Relaxed structures from a DFT study of Zn at the Σ7 (321)[-111] symmetric tilt grain boundary in fcc Cu

They can include metastable forms and reference structures, such as a clean host or a free molecule. Learned potentials proposed many of the starting structures, and made any amorphous part.

A periodic cell (199 Cu and 1 Zn atoms), relaxed in r2SCAN with the first 32 atoms held:
200
Lattice="8.2576 -3.8621 0 8.2576 7.7243 0 0 0 24.3917" pbc="T T T"
Cu 5.228 -0.902 0.662
Cu 3.164 2.96 0.662
Cu 9.357 2.96 0.662
Cu 7.293 6.822 0.662
Cu 3.298 0.558 1.048
Cu 9.491 0.558 1.048
Cu 7.427 4.42 1.048
Cu 13.62 4.42 1.048
Cu 9.492 -2.159 1.667
Cu 7.427 1.703 1.667
Cu 13.621 1.704 1.667
Cu 11.556 5.566 1.667
Cu 7.43 -0.774 1.836
Cu 5.365 3.088 1.836
Cu 11.559 3.088 1.836
Cu 9.494 6.95 1.836
Cu 4.968 -0.919 22.712
Cu 11.162 -0.919 22.712
Cu 9.097 2.943 22.712
Cu 15.29 2.943 22.712
Cu 6.919 -2.384 23.582
Cu 4.854 1.478 23.582
Cu 11.048 1.478 23.582
Cu 8.983 5.34 23.582
Cu 0.879 0.191 23.867
Cu 7.073 0.191 23.867
Cu 5.008 4.053 23.867
Cu 11.202 4.053 23.867
Cu 2.865 -1.233 23.986
Cu 9.059 -1.233 23.986
Cu 6.994 2.629 23.986
Cu 13.188 2.629 23.986
Cu 7.43 -3.18 2.498
Cu 5.365 0.683 2.499
Cu 11.559 0.682 2.499
Cu 9.495 4.545 2.497
Cu 5.384 -1.781 3.005
Cu 3.32 2.081 3.008
Cu 9.514 2.081 3.006
Cu 7.449 5.942 3.006
Cu 3.285 -0.414 3.416
Cu 9.479 -0.414 3.416
Cu 7.414 3.448 3.415
Cu 13.608 3.448 3.415
Cu 1.234 0.918 3.949
Cu 7.428 0.918 3.944
Cu 5.364 4.779 3.948
Cu 11.557 4.779 3.946
Cu 7.436 -1.533 4.379
Cu 5.373 2.329 4.38
Cu 11.566 2.329 4.379
Cu 9.5 6.191 4.377
Cu 5.355 -0.144 4.888
Cu 11.55 -0.144 4.89
Cu 9.485 3.718 4.886
Cu 15.677 3.715 4.886
Cu 3.297 1.228 5.372
Cu 9.493 1.23 5.369
Cu 7.426 5.09 5.367
Cu 13.618 5.09 5.366
Cu 3.289 -1.258 5.811
Cu 9.488 -1.257 5.814
Cu 7.423 2.606 5.813
Cu 13.616 2.605 5.813
Cu 1.231 0.107 6.316
Cu 7.426 0.114 6.305
Cu 5.361 3.971 6.317
Cu 11.552 3.971 6.314
Cu 7.415 -2.367 6.795
Cu 5.352 1.504 6.805
Cu 11.55 1.505 6.801
Cu 9.479 5.364 6.798
Cu 5.345 -0.967 7.258
Cu 3.295 2.899 7.266
Cu 9.486 2.9 7.264
Cu 7.419 6.758 7.264
Cu 3.293 0.388 7.758
Cu 9.497 0.396 7.756
Cu 13.61 4.25 7.754
Cu 7.421 4.256 7.754
Cu 9.485 -2.103 8.188
Cu 7.413 1.779 8.188
Cu 13.605 1.765 8.19
Cu 11.531 5.626 8.186
Zn 7.418 -0.728 8.732
Cu 5.356 3.141 8.719
Cu 11.548 3.137 8.716
Cu 9.48 6.997 8.716
Cu 9.453 4.565 9.25
Cu 7.385 -3.176 9.258
Cu 5.318 0.711 9.265
Cu 11.523 0.705 9.255
Cu 5.339 -1.775 9.599
Cu 3.296 2.101 9.6
Cu 9.494 2.1 9.606
Cu 7.423 5.954 9.603
Cu 3.271 -0.5 10.137
Cu 7.407 3.371 10.136
Cu 13.596 3.36 10.138
Cu 9.484 -0.5 10.157
Cu 1.204 0.918 10.522
Cu 7.407 0.94 10.535
Cu 5.337 4.784 10.525
Cu 11.522 4.779 10.521
Cu 7.521 -1.474 11.443
Cu 5.455 2.388 11.402
Cu 11.651 2.388 11.408
Cu 9.581 6.248 11.404
Cu 5.298 -0.188 11.682
Cu 11.503 -0.185 11.685
Cu 9.428 3.676 11.68
Cu 15.621 3.674 11.681
Cu 3.31 1.239 11.788
Cu 9.513 1.241 11.799
Cu 7.44 5.1 11.795
Cu 13.629 5.096 11.789
Cu 0.968 0.897 12.865
Cu 7.16 0.893 12.872
Cu 5.099 4.763 12.868
Cu 11.287 4.76 12.865
Cu 2.907 -0.56 13.242
Cu 9.105 -0.559 13.248
Cu 7.034 3.298 13.242
Cu 13.227 3.303 13.248
Cu 4.969 -1.704 13.868
Cu 2.906 2.158 13.869
Cu 9.095 2.161 13.874
Cu 7.032 6.024 13.871
Cu 7.028 -3.088 14.04
Cu 4.963 0.772 14.043
Cu 11.157 0.774 14.042
Cu 9.09 4.636 14.04
Cu 7.03 -0.686 14.704
Cu 4.966 3.179 14.701
Cu 11.158 3.18 14.702
Cu 9.095 7.041 14.701
Cu 9.074 -2.082 15.209
Cu 7.008 1.781 15.21
Cu 13.202 1.782 15.21
Cu 11.137 5.643 15.207
Cu 2.913 0.413 15.615
Cu 9.106 0.414 15.617
Cu 7.043 4.275 15.614
Cu 13.236 4.276 15.616
Cu 4.963 -0.918 16.149
Cu 11.156 -0.917 16.149
Cu 9.092 2.946 16.152
Cu 15.286 2.946 16.151
Cu 7.018 -2.33 16.582
Cu 4.953 1.532 16.58
Cu 11.147 1.533 16.581
Cu 9.083 5.395 16.58
Cu 0.841 0.144 17.09
Cu 7.033 0.144 17.091
Cu 4.969 4.006 17.089
Cu 11.163 4.007 17.09
Cu 2.898 -1.228 17.569
Cu 9.091 -1.228 17.57
Cu 7.026 2.635 17.57
Cu 13.22 2.635 17.57
Cu 2.901 1.257 18.013
Cu 9.094 1.257 18.014
Cu 7.03 5.119 18.013
Cu 13.223 5.119 18.014
Cu 4.961 -0.108 18.515
Cu 11.154 -0.108 18.515
Cu 9.09 3.754 18.516
Cu 15.283 3.754 18.516
Cu 7.032 -1.502 19.002
Cu 4.968 2.36 19.001
Cu 11.161 2.36 19.001
Cu 9.097 6.222 19.001
Cu 9.092 -2.898 19.463
Cu 7.028 0.965 19.463
Cu 13.221 0.964 19.463
Cu 11.157 4.827 19.463
Cu 2.896 -0.39 19.953
Cu 9.09 -0.39 19.954
Cu 7.025 3.472 19.953
Cu 13.218 3.472 19.953
Cu 4.968 -1.765 20.384
Cu 2.904 2.098 20.384
Cu 9.097 2.097 20.384
Cu 7.033 5.959 20.384
Cu 7.022 -3.135 20.913
Cu 4.957 0.727 20.912
Cu 11.151 0.727 20.912
Cu 9.086 4.589 20.912
Cu 7.049 -0.7 21.448
Cu 4.984 3.162 21.447
Cu 11.177 3.161 21.448
Cu 9.113 7.024 21.448
Cu 9.078 -2.094 21.795
Cu 7.013 1.768 21.795
Cu 13.206 1.768 21.795
Cu 11.142 5.63 21.795
Cu 2.9 0.5 22.329
Cu 9.094 0.501 22.33
Cu 7.029 4.363 22.33
Cu 13.222 4.362 22.329

A slab (200 Cu and 1 Zn atoms), relaxed in r2SCAN with the first 32 atoms held:
201
Lattice="8.2576 -3.8621 0 8.2576 7.7243 0 0 0 36.37" pbc="T T F"
Cu 4.974 -0.899 16.291
Cu 11.168 -0.899 16.291
Cu 9.103 2.963 16.291
Cu 15.297 2.963 16.291
Cu 6.921 -2.365 17.173
Cu 4.856 1.497 17.173
Cu 11.05 1.497 17.173
Cu 8.985 5.359 17.173
Cu 0.884 0.216 17.443
Cu 7.078 0.216 17.443
Cu 5.014 4.078 17.443
Cu 11.207 4.078 17.443
Cu 2.869 -1.207 17.562
Cu 9.063 -1.207 17.562
Cu 6.998 2.655 17.562
Cu 13.192 2.655 17.562
Cu 5.237 -0.889 18.631
Cu 11.431 -0.889 18.631
Cu 9.366 2.973 18.631
Cu 15.559 2.973 18.631
Cu 3.312 0.571 19.028
Cu 9.506 0.571 19.028
Cu 7.441 4.433 19.028
Cu 13.635 4.433 19.028
Cu 9.502 -2.153 19.629
Cu 7.438 1.709 19.629
Cu 13.631 1.709 19.629
Cu 11.566 5.571 19.629
Cu 7.442 -0.772 19.793
Cu 5.377 3.09 19.793
Cu 11.571 3.09 19.793
Cu 9.506 6.952 19.793
Zn 11.174 2.397 5.979
Cu 9.107 -2.842 6.501
Cu 7.036 1.024 6.5
Cu 13.227 1.027 6.469
Cu 11.185 4.863 6.481
Cu 13.231 3.499 6.85
Cu 2.88 -0.385 6.896
Cu 9.077 -0.371 6.881
Cu 7.002 3.492 6.898
Cu 4.952 -1.742 7.308
Cu 2.886 2.101 7.306
Cu 9.07 2.119 7.288
Cu 7.012 5.979 7.308
Cu 9.062 4.596 7.742
Cu 7.003 -3.138 7.751
Cu 4.936 0.719 7.753
Cu 11.126 0.688 7.76
Cu 6.995 -0.687 8.218
Cu 4.927 3.172 8.216
Cu 9.057 7.037 8.218
Cu 11.107 3.215 8.31
Cu 9.062 -2.027 8.755
Cu 6.993 1.828 8.76
Cu 13.201 1.83 8.772
Cu 11.129 5.705 8.761
Cu 2.887 0.459 9.225
Cu 9.073 0.458 9.23
Cu 7.012 4.318 9.218
Cu 13.213 4.32 9.215
Cu 4.959 -0.919 9.694
Cu 11.147 -0.926 9.696
Cu 9.069 2.939 9.704
Cu 15.28 2.944 9.69
Cu 7.018 -2.302 10.168
Cu 4.951 1.557 10.174
Cu 11.144 1.554 10.169
Cu 9.082 5.42 10.166
Cu 0.829 0.166 10.638
Cu 7.019 0.166 10.643
Cu 4.955 4.024 10.642
Cu 11.151 4.039 10.661
Cu 2.897 -1.205 11.134
Cu 9.087 -1.211 11.13
Cu 7.02 2.652 11.13
Cu 13.22 2.657 11.138
Cu 2.895 1.277 11.6
Cu 9.087 1.277 11.605
Cu 7.022 5.141 11.589
Cu 13.221 5.142 11.596
Cu 4.959 -0.093 12.083
Cu 11.151 -0.094 12.078
Cu 9.086 3.769 12.083
Cu 15.281 3.769 12.078
Cu 7.032 -1.478 12.574
Cu 4.966 2.383 12.576
Cu 11.159 2.383 12.57
Cu 9.095 6.247 12.57
Cu 9.09 -2.878 13.033
Cu 7.024 0.986 13.034
Cu 13.218 0.986 13.033
Cu 11.155 4.851 13.04
Cu 2.896 -0.373 13.525
Cu 9.089 -0.374 13.525
Cu 7.023 3.491 13.521
Cu 13.219 3.492 13.529
Cu 4.971 -1.743 13.963
Cu 2.905 2.119 13.961
Cu 9.097 2.119 13.965
Cu 7.033 5.981 13.959
Cu 7.026 -3.118 14.48
Cu 4.961 0.743 14.482
Cu 11.154 0.744 14.481
Cu 9.089 4.606 14.48
Cu 7.052 -0.684 15.021
Cu 4.987 3.179 15.021
Cu 11.18 3.179 15.017
Cu 9.115 7.041 15.019
Cu 9.081 -2.077 15.371
Cu 7.016 1.786 15.371
Cu 13.211 1.786 15.37
Cu 11.144 5.649 15.374
Cu 2.907 0.519 15.898
Cu 9.1 0.519 15.9
Cu 7.036 4.381 15.897
Cu 13.229 4.383 15.903
Cu 7.445 -3.176 20.479
Cu 5.38 0.686 20.478
Cu 11.573 0.686 20.478
Cu 9.509 4.548 20.479
Cu 5.398 -1.774 20.981
Cu 3.333 2.089 20.98
Cu 9.526 2.088 20.98
Cu 7.462 5.951 20.981
Cu 3.298 -0.412 21.388
Cu 9.491 -0.412 21.389
Cu 7.427 3.45 21.388
Cu 13.62 3.45 21.389
Cu 1.249 0.927 21.917
Cu 7.442 0.926 21.917
Cu 5.378 4.788 21.916
Cu 11.571 4.788 21.916
Cu 7.452 -1.521 22.347
Cu 5.387 2.341 22.347
Cu 11.58 2.34 22.347
Cu 9.516 6.203 22.347
Cu 5.369 -0.14 22.867
Cu 11.562 -0.14 22.867
Cu 9.497 3.722 22.867
Cu 15.691 3.722 22.868
Cu 3.313 1.233 23.335
Cu 9.506 1.233 23.336
Cu 7.441 5.095 23.335
Cu 13.635 5.095 23.336
Cu 3.307 -1.25 23.792
Cu 9.5 -1.249 23.793
Cu 7.435 2.612 23.793
Cu 13.628 2.612 23.792
Cu 1.244 0.123 24.289
Cu 7.438 0.123 24.29
Cu 5.373 3.985 24.289
Cu 11.566 3.985 24.288
Cu 7.438 -2.35 24.762
Cu 5.373 1.512 24.763
Cu 11.566 1.512 24.762
Cu 9.502 5.374 24.762
Cu 5.37 -0.977 25.247
Cu 3.306 2.885 25.247
Cu 9.499 2.885 25.247
Cu 7.434 6.747 25.247
Cu 3.305 0.395 25.723
Cu 9.498 0.396 25.724
Cu 7.434 4.258 25.723
Cu 13.627 4.257 25.723
Cu 9.492 -2.076 26.192
Cu 7.428 1.786 26.192
Cu 13.621 1.786 26.191
Cu 11.557 5.648 26.191
Cu 7.433 -0.692 26.677
Cu 5.368 3.171 26.676
Cu 11.562 3.171 26.676
Cu 9.497 7.033 26.676
Cu 7.427 -3.172 27.141
Cu 5.362 0.69 27.141
Cu 11.556 0.691 27.141
Cu 9.491 4.553 27.141
Cu 5.343 -1.805 27.607
Cu 3.278 2.058 27.607
Cu 9.472 2.058 27.608
Cu 7.407 5.92 27.607
Cu 3.272 -0.462 28.143
Cu 9.465 -0.461 28.145
Cu 7.401 3.401 28.144
Cu 13.594 3.401 28.144
Cu 1.22 0.952 28.613
Cu 7.414 0.952 28.613
Cu 5.349 4.814 28.613
Cu 11.542 4.814 28.613
Cu 7.426 -1.517 29.062
Cu 5.361 2.345 29.061
Cu 11.554 2.345 29.061
Cu 9.49 6.207 29.062
Cu 5.358 -0.147 29.466
Cu 11.552 -0.147 29.466
Cu 9.488 3.716 29.466
Cu 15.681 3.715 29.466
Cu 3.328 1.247 29.861
Cu 9.522 1.247 29.863
Cu 7.457 5.109 29.863
Cu 13.65 5.109 29.863

A slab (199 Cu and 1 Zn atoms), relaxed in r2SCAN with the first 32 atoms held:
200
Lattice="8.2576 -3.8621 0 8.2576 7.7243 0 0 0 36.37" pbc="T T F"
Cu 4.974 -0.899 16.291
Cu 11.168 -0.899 16.291
Cu 9.103 2.963 16.291
Cu 15.297 2.963 16.291
Cu 6.921 -2.365 17.173
Cu 4.856 1.497 17.173
Cu 11.05 1.497 17.173
Cu 8.985 5.359 17.173
Cu 0.884 0.216 17.443
Cu 7.078 0.216 17.443
Cu 5.014 4.078 17.443
Cu 11.207 4.078 17.443
Cu 2.869 -1.207 17.562
Cu 9.063 -1.207 17.562
Cu 6.998 2.655 17.562
Cu 13.192 2.655 17.562
Cu 5.237 -0.889 18.631
Cu 11.431 -0.889 18.631
Cu 9.366 2.973 18.631
Cu 15.559 2.973 18.631
Cu 3.312 0.571 19.028
Cu 9.506 0.571 19.028
Cu 7.441 4.433 19.028
Cu 13.635 4.433 19.028
Cu 9.502 -2.153 19.629
Cu 7.438 1.709 19.629
Cu 13.631 1.709 19.629
Cu 11.566 5.571 19.629
Cu 7.442 -0.772 19.793
Cu 5.377 3.09 19.793
Cu 11.571 3.09 19.793
Cu 9.506 6.952 19.793
Cu 9.112 -2.841 6.508
Cu 7.048 1.021 6.508
Cu 13.241 1.021 6.508
Cu 11.176 4.883 6.508
Cu 2.885 -0.374 6.901
Cu 9.079 -0.374 6.901
Cu 7.015 3.488 6.901
Cu 13.208 3.488 6.901
Cu 4.95 -1.745 7.31
Cu 2.886 2.117 7.311
Cu 9.079 2.117 7.31
Cu 7.015 5.979 7.31
Cu 7.003 -3.139 7.755
Cu 4.939 0.723 7.755
Cu 11.132 0.723 7.755
Cu 9.068 4.585 7.754
Cu 6.99 -0.69 8.222
Cu 4.926 3.172 8.222
Cu 11.119 3.172 8.222
Cu 9.054 7.034 8.222
Cu 9.06 -2.031 8.763
Cu 6.996 1.831 8.762
Cu 13.189 1.831 8.763
Cu 11.125 5.693 8.763
Cu 2.886 0.46 9.226
Cu 9.079 0.46 9.226
Cu 7.015 4.322 9.226
Cu 13.208 4.322 9.226
Cu 4.956 -0.919 9.695
Cu 11.149 -0.919 9.696
Cu 9.085 2.943 9.695
Cu 15.278 2.943 9.696
Cu 7.017 -2.303 10.172
Cu 4.952 1.559 10.172
Cu 11.145 1.559 10.172
Cu 9.081 5.421 10.172
Cu 0.828 0.166 10.643
Cu 7.021 0.166 10.642
Cu 4.956 4.028 10.642
Cu 11.15 4.028 10.642
Cu 2.896 -1.209 11.13
Cu 9.089 -1.209 11.13
Cu 7.024 2.653 11.13
Cu 13.218 2.653 11.13
Cu 2.896 1.278 11.598
Cu 9.089 1.278 11.598
Cu 7.024 5.14 11.598
Cu 13.218 5.14 11.598
Cu 4.959 -0.094 12.081
Cu 11.152 -0.094 12.081
Cu 9.088 3.768 12.081
Cu 15.281 3.768 12.081
Cu 7.031 -1.478 12.573
Cu 4.967 2.384 12.573
Cu 11.16 2.384 12.573
Cu 9.096 6.246 12.573
Cu 9.09 -2.877 13.034
Cu 7.026 0.985 13.033
Cu 13.219 0.985 13.033
Cu 11.155 4.848 13.033
Cu 2.896 -0.373 13.523
Cu 9.089 -0.373 13.524
Cu 7.025 3.489 13.523
Cu 13.218 3.49 13.523
Cu 4.97 -1.743 13.963
Cu 2.906 2.119 13.963
Cu 9.099 2.119 13.964
Cu 7.035 5.981 13.963
Cu 7.026 -3.118 14.481
Cu 4.961 0.744 14.481
Cu 11.155 0.744 14.481
Cu 9.091 4.606 14.481
Cu 7.052 -0.683 15.02
Cu 4.987 3.179 15.02
Cu 11.181 3.179 15.019
Cu 9.116 7.041 15.021
Cu 9.081 -2.077 15.371
Cu 7.016 1.785 15.371
Cu 13.21 1.786 15.37
Cu 11.146 5.648 15.37
Cu 2.907 0.518 15.897
Cu 9.1 0.519 15.898
Cu 7.036 4.381 15.897
Cu 13.229 4.381 15.897
Cu 7.445 -3.175 20.478
Cu 5.38 0.687 20.479
Cu 11.573 0.687 20.476
Cu 9.509 4.549 20.474
Cu 5.397 -1.774 20.98
Cu 3.333 2.089 20.979
Cu 9.526 2.088 20.982
Cu 7.462 5.951 20.98
Cu 3.298 -0.412 21.388
Cu 9.491 -0.412 21.39
Cu 7.426 3.45 21.389
Cu 13.621 3.45 21.389
Cu 1.249 0.927 21.918
Cu 7.442 0.926 21.917
Cu 5.377 4.788 21.917
Cu 11.571 4.788 21.918
Cu 7.451 -1.522 22.348
Cu 5.387 2.341 22.349
Cu 11.58 2.341 22.344
Cu 9.516 6.202 22.347
Cu 5.369 -0.141 22.868
Cu 11.561 -0.14 22.865
Cu 9.498 3.724 22.861
Cu 15.691 3.722 22.867
Cu 3.313 1.233 23.334
Cu 9.506 1.233 23.34
Cu 7.441 5.096 23.334
Cu 13.634 5.095 23.336
Cu 3.307 -1.25 23.792
Cu 9.499 -1.249 23.796
Cu 7.435 2.612 23.794
Cu 13.628 2.612 23.792
Cu 1.245 0.122 24.287
Cu 7.439 0.123 24.29
Cu 5.372 3.986 24.29
Cu 11.566 3.984 24.292
Cu 7.436 -2.35 24.763
Cu 5.373 1.511 24.763
Cu 11.567 1.512 24.76
Cu 9.502 5.374 24.762
Cu 5.37 -0.978 25.247
Cu 3.306 2.884 25.244
Cu 9.499 2.888 25.237
Cu 7.435 6.748 25.246
Cu 3.304 0.395 25.722
Cu 9.498 0.395 25.732
Cu 7.433 4.259 25.721
Cu 13.625 4.256 25.725
Cu 9.492 -2.08 26.19
Cu 7.427 1.785 26.194
Cu 13.622 1.785 26.192
Cu 11.557 5.646 26.192
Cu 7.431 -0.692 26.679
Cu 5.366 3.169 26.676
Cu 11.559 3.167 26.685
Cu 9.497 7.031 26.676
Cu 7.427 -3.172 27.141
Cu 5.358 0.689 27.141
Cu 11.556 0.691 27.14
Cu 9.491 4.552 27.141
Cu 5.342 -1.805 27.608
Cu 3.277 2.058 27.607
Cu 9.469 2.065 27.598
Cu 7.407 5.92 27.607
Cu 3.269 -0.463 28.143
Cu 9.464 -0.467 28.149
Cu 7.397 3.406 28.141
Cu 13.595 3.401 28.144
Cu 1.22 0.95 28.614
Cu 7.412 0.951 28.616
Cu 5.349 4.814 28.613
Cu 11.54 4.814 28.615
Cu 7.422 -1.519 29.065
Cu 5.363 2.342 29.06
Cu 11.559 2.346 29.076
Cu 9.487 6.21 29.063
Cu 11.564 -0.152 29.471
Cu 5.354 -0.149 29.467
Cu 9.484 3.723 29.47
Cu 15.678 3.716 29.466
Cu 3.327 1.246 29.862
Zn 9.511 1.238 29.935
Cu 7.453 5.114 29.865
Cu 13.646 5.107 29.864

A slab (199 Cu and 1 Zn atoms), relaxed in r2SCAN with the first 32 atoms held:
200
Lattice="8.2576 -3.8621 0 8.2576 7.7243 0 0 0 36.37" pbc="T T F"
Cu 4.974 -0.899 16.291
Cu 11.168 -0.899 16.291
Cu 9.103 2.963 16.291
Cu 15.297 2.963 16.291
Cu 6.921 -2.365 17.173
Cu 4.856 1.497 17.173
Cu 11.05 1.497 17.173
Cu 8.985 5.359 17.173
Cu 0.884 0.216 17.443
Cu 7.078 0.216 17.443
Cu 5.014 4.078 17.443
Cu 11.207 4.078 17.443
Cu 2.869 -1.207 17.562
Cu 9.063 -1.207 17.562
Cu 6.998 2.655 17.562
Cu 13.192 2.655 17.562
Cu 5.237 -0.889 18.631
Cu 11.431 -0.889 18.631
Cu 9.366 2.973 18.631
Cu 15.559 2.973 18.631
Cu 3.312 0.571 19.028
Cu 9.506 0.571 19.028
Cu 7.441 4.433 19.028
Cu 13.635 4.433 19.028
Cu 9.502 -2.153 19.629
Cu 7.438 1.709 19.629
Cu 13.631 1.709 19.629
Cu 11.566 5.571 19.629
Cu 7.442 -0.772 19.793
Cu 5.377 3.09 19.793
Cu 11.571 3.09 19.793
Cu 9.506 6.952 19.793
Cu 9.116 -2.861 6.506
Cu 7.027 1.041 6.503
Cu 13.24 1.025 6.507
Cu 11.175 4.879 6.509
Zn 9.089 -0.364 6.785
Cu 2.888 -0.382 6.903
Cu 7.013 3.5 6.902
Cu 13.207 3.488 6.902
Cu 4.95 -1.747 7.311
Cu 2.891 2.112 7.299
Cu 9.074 2.125 7.303
Cu 7.016 5.985 7.309
Cu 7.003 -3.138 7.754
Cu 4.934 0.722 7.759
Cu 11.136 0.725 7.753
Cu 9.067 4.588 7.754
Cu 6.986 -0.685 8.218
Cu 4.926 3.171 8.219
Cu 11.118 3.171 8.223
Cu 9.055 7.03 8.229
Cu 9.057 -2.034 8.762
Cu 6.993 1.836 8.767
Cu 13.193 1.831 8.764
Cu 11.125 5.689 8.764
Cu 2.881 0.459 9.226
Cu 9.081 0.458 9.229
Cu 7.016 4.324 9.227
Cu 13.207 4.321 9.227
Cu 4.951 -0.921 9.696
Cu 11.149 -0.923 9.692
Cu 9.084 2.939 9.693
Cu 15.278 2.943 9.697
Cu 7.016 -2.302 10.169
Cu 4.951 1.558 10.173
Cu 11.146 1.557 10.169
Cu 9.082 5.418 10.175
Cu 0.827 0.163 10.646
Cu 7.022 0.166 10.638
Cu 4.957 4.026 10.641
Cu 11.15 4.026 10.644
Cu 2.895 -1.209 11.131
Cu 9.09 -1.21 11.128
Cu 7.025 2.654 11.132
Cu 13.217 2.652 11.13
Cu 2.896 1.277 11.599
Cu 9.09 1.279 11.603
Cu 7.024 5.14 11.599
Cu 13.219 5.14 11.598
Cu 4.96 -0.094 12.08
Cu 11.152 -0.095 12.079
Cu 9.088 3.767 12.081
Cu 15.281 3.769 12.081
Cu 7.032 -1.478 12.571
Cu 4.966 2.384 12.573
Cu 11.16 2.383 12.572
Cu 9.095 6.245 12.576
Cu 9.09 -2.876 13.033
Cu 7.026 0.985 13.032
Cu 13.219 0.985 13.034
Cu 11.155 4.848 13.034
Cu 2.896 -0.373 13.523
Cu 9.089 -0.373 13.523
Cu 7.024 3.49 13.525
Cu 13.218 3.489 13.524
Cu 4.971 -1.743 13.962
Cu 2.905 2.119 13.964
Cu 9.099 2.119 13.966
Cu 7.034 5.981 13.963
Cu 7.026 -3.118 14.481
Cu 4.961 0.744 14.48
Cu 11.154 0.743 14.48
Cu 9.091 4.605 14.48
Cu 7.052 -0.684 15.02
Cu 4.987 3.178 15.019
Cu 11.181 3.178 15.018
Cu 9.117 7.041 15.02
Cu 9.081 -2.077 15.371
Cu 7.016 1.785 15.37
Cu 13.21 1.785 15.371
Cu 11.146 5.647 15.371
Cu 2.907 0.519 15.898
Cu 9.1 0.518 15.898
Cu 7.036 4.381 15.898
Cu 13.229 4.381 15.898
Cu 7.445 -3.176 20.478
Cu 5.38 0.687 20.478
Cu 11.573 0.686 20.478
Cu 9.509 4.549 20.478
Cu 5.397 -1.774 20.98
Cu 3.333 2.088 20.98
Cu 9.526 2.088 20.981
Cu 7.462 5.95 20.98
Cu 3.298 -0.412 21.388
Cu 9.491 -0.412 21.389
Cu 7.427 3.45 21.389
Cu 13.62 3.45 21.389
Cu 1.249 0.926 21.916
Cu 7.443 0.926 21.916
Cu 5.378 4.788 21.916
Cu 11.571 4.788 21.916
Cu 7.451 -1.522 22.347
Cu 5.387 2.341 22.347
Cu 11.58 2.34 22.347
Cu 9.516 6.203 22.347
Cu 5.369 -0.14 22.867
Cu 11.562 -0.141 22.867
Cu 9.498 3.722 22.867
Cu 15.691 3.722 22.867
Cu 3.312 1.233 23.335
Cu 9.506 1.233 23.336
Cu 7.441 5.095 23.335
Cu 13.634 5.095 23.335
Cu 3.306 -1.25 23.793
Cu 9.5 -1.25 23.793
Cu 7.435 2.612 23.793
Cu 13.629 2.612 23.793
Cu 1.245 0.123 24.289
Cu 7.438 0.123 24.289
Cu 5.373 3.985 24.289
Cu 11.567 3.985 24.289
Cu 7.438 -2.351 24.762
Cu 5.373 1.511 24.762
Cu 11.566 1.511 24.762
Cu 9.502 5.374 24.762
Cu 5.37 -0.977 25.246
Cu 3.306 2.885 25.247
Cu 9.499 2.885 25.247
Cu 7.435 6.747 25.247
Cu 3.305 0.395 25.723
Cu 9.498 0.395 25.724
Cu 7.434 4.258 25.723
Cu 13.627 4.257 25.723
Cu 9.493 -2.077 26.192
Cu 7.428 1.785 26.191
Cu 13.621 1.786 26.191
Cu 11.557 5.648 26.191
Cu 7.433 -0.692 26.676
Cu 5.369 3.17 26.676
Cu 11.562 3.17 26.676
Cu 9.497 7.032 26.676
Cu 7.427 -3.172 27.141
Cu 5.363 0.69 27.141
Cu 11.556 0.69 27.141
Cu 9.491 4.553 27.141
Cu 5.343 -1.805 27.607
Cu 3.279 2.057 27.607
Cu 9.472 2.057 27.607
Cu 7.407 5.92 27.607
Cu 3.272 -0.461 28.144
Cu 9.465 -0.462 28.144
Cu 7.401 3.401 28.144
Cu 13.594 3.401 28.144
Cu 1.221 0.951 28.613
Cu 7.414 0.951 28.613
Cu 5.349 4.814 28.613
Cu 11.543 4.814 28.613
Cu 7.426 -1.518 29.061
Cu 5.361 2.345 29.061
Cu 11.555 2.345 29.061
Cu 9.49 6.207 29.061
Cu 5.359 -0.147 29.466
Cu 11.552 -0.147 29.466
Cu 9.488 3.715 29.466
Cu 15.681 3.715 29.466
Cu 3.329 1.246 29.863
Cu 9.522 1.246 29.863
Cu 7.458 5.109 29.862
Cu 13.651 5.109 29.863
